Relaxed structures: BePo

Films of BePo with (110) faces were cut to different thicknesses. Each has the bulk's composition, and bare surfaces. The in-plane lattice was held at the bulk's, and all atoms relaxed.

The (110) surface of BePo (F-43m), 6.2 Å film, relaxed in HSE06:
6
Lattice="5.8387 0 0 0 4.1286 0 0 0 17.1157" pbc="T T F"
Po 4.35 0 6.332
Be 3.164 2.064 6.981
Be 5.606 0 8.558
Po 1.262 2.064 8.558
Be 3.164 2.064 10.135
Po 4.35 0 10.784

The (110) surface of BePo (F-43m), 6.2 Å film, relaxed in PBEsol:
6
Lattice="5.8189 0 0 0 4.1146 0 0 0 17.1157" pbc="T T F"
Po 4.341 0 6.33
Be 3.162 2.057 7.005
Be 5.571 0 8.558
Po 1.243 2.057 8.558
Be 3.162 2.057 10.111
Po 4.341 0 10.786

The (110) surface of BePo (F-43m), 6.2 Å film, relaxed in r2SCAN:
6
Lattice="5.8699 0 0 0 4.1506 0 0 0 17.1157" pbc="T T F"
Po 4.372 0 6.32
Be 3.18 2.075 6.966
Be 5.636 0 8.558
Po 1.273 2.075 8.558
Be 3.18 2.075 10.15
Po 4.372 0 10.796

The (110) surface of BePo (F-43m), 8.2 Å film, relaxed in HSE06:
8
Lattice="5.8387 0 0 0 4.1286 0 0 0 19.1735" pbc="T T F"
Po 4.367 0 6.301
Be 3.218 2.064 7.023
Be 5.686 0 8.459
Po 1.325 2.064 8.593
Po 4.244 0 10.581
Be 2.767 2.064 10.714
Be 0.299 0 12.15
Po 1.448 2.064 12.873

The (110) surface of BePo (F-43m), 8.2 Å film, relaxed in PBEsol:
8
Lattice="5.8189 0 0 0 4.1146 0 0 0 19.1735" pbc="T T F"
Po 4.36 0 6.304
Be 3.219 2.057 7.047
Be 5.658 0 8.467
Po 1.311 2.057 8.597
Po 4.221 0 10.576
Be 2.748 2.057 10.707
Be 0.309 0 12.126
Po 1.45 2.057 12.87

The (110) surface of BePo (F-43m), 8.2 Å film, relaxed in r2SCAN:
8
Lattice="5.8699 0 0 0 4.1506 0 0 0 19.1735" pbc="T T F"
Po 4.39 0 6.286
Be 3.233 2.075 7.004
Be 5.717 0 8.453
Po 1.334 2.075 8.583
Po 4.269 0 10.591
Be 2.782 2.075 10.721
Be 0.298 0 12.17
Po 1.455 2.075 12.888

The (110) surface of BePo (F-43m), 10.3 Å film, relaxed in HSE06:
10
Lattice="5.8387 0 0 0 4.1286 0 0 0 21.2313" pbc="T T F"
Po 4.401 0 6.317
Be 3.244 2.064 7.011
Be 5.708 0 8.49
Po 1.34 2.064 8.559
Po 4.291 0 10.616
Be 2.816 2.064 10.616
Be 5.708 0 12.741
Po 1.34 2.064 12.672
Be 3.244 2.064 14.22
Po 4.401 0 14.914

The (110) surface of BePo (F-43m), 10.3 Å film, relaxed in PBEsol:
10
Lattice="5.8189 0 0 0 4.1146 0 0 0 21.2313" pbc="T T F"
Po 4.396 0 6.325
Be 3.245 2.057 7.039
Be 5.682 0 8.5
Po 1.327 2.057 8.566
Po 4.269 0 10.616
Be 2.796 2.057 10.616
Be 5.682 0 12.731
Po 1.327 2.057 12.666
Be 3.245 2.057 14.192
Po 4.396 0 14.907

The (110) surface of BePo (F-43m), 10.3 Å film, relaxed in r2SCAN:
10
Lattice="5.8699 0 0 0 4.1506 0 0 0 21.2313" pbc="T T F"
Po 4.422 0 6.296
Be 3.259 2.075 6.986
Be 5.741 0 8.477
Po 1.349 2.075 8.545
Po 4.316 0 10.616
Be 2.83 2.075 10.616
Po 1.349 2.075 12.686
Be 5.741 0 12.754
Be 3.259 2.075 14.245
Po 4.422 0 14.936

The (110) surface of BePo (F-43m), 12.3 Å film, relaxed in HSE06:
12
Lattice="5.8387 0 0 0 4.1286 0 0 0 23.2892" pbc="T T F"
Po 4.412 0 6.305
Be 3.26 2.064 7.012
Be 5.729 0 8.47
Po 1.359 2.064 8.571
Po 4.301 0 10.586
Be 2.834 2.064 10.64
Be 5.753 0 12.649
Po 1.382 2.064 12.704
Po 4.279 0 14.719
Be 2.81 2.064 14.819
Be 0.34 0 16.277
Po 1.493 2.064 16.984

The (110) surface of BePo (F-43m), 12.3 Å film, relaxed in PBEsol:
12
Lattice="5.8189 0 0 0 4.1146 0 0 0 23.2892" pbc="T T F"
Po 4.406 0 6.315
Be 3.261 2.057 7.043
Be 5.703 0 8.483
Po 1.348 2.057 8.58
Po 4.283 0 10.589
Be 2.819 2.057 10.642
Be 5.729 0 12.647
Po 1.374 2.057 12.7
Po 4.257 0 14.709
Be 2.794 2.057 14.807
Be 0.351 0 16.247
Po 1.497 2.057 16.975

The (110) surface of BePo (F-43m), 12.3 Å film, relaxed in r2SCAN:
12
Lattice="5.8699 0 0 0 4.1506 0 0 0 23.2892" pbc="T T F"
Po 4.433 0 6.279
Be 3.274 2.075 6.982
Be 5.761 0 8.452
Po 1.368 2.075 8.549
Po 4.327 0 10.581
Be 2.849 2.075 10.634
Be 5.784 0 12.655
Po 1.392 2.075 12.709
Po 4.303 0 14.74
Be 2.826 2.075 14.837
Be 0.339 0 16.307
Po 1.498 2.075 17.01
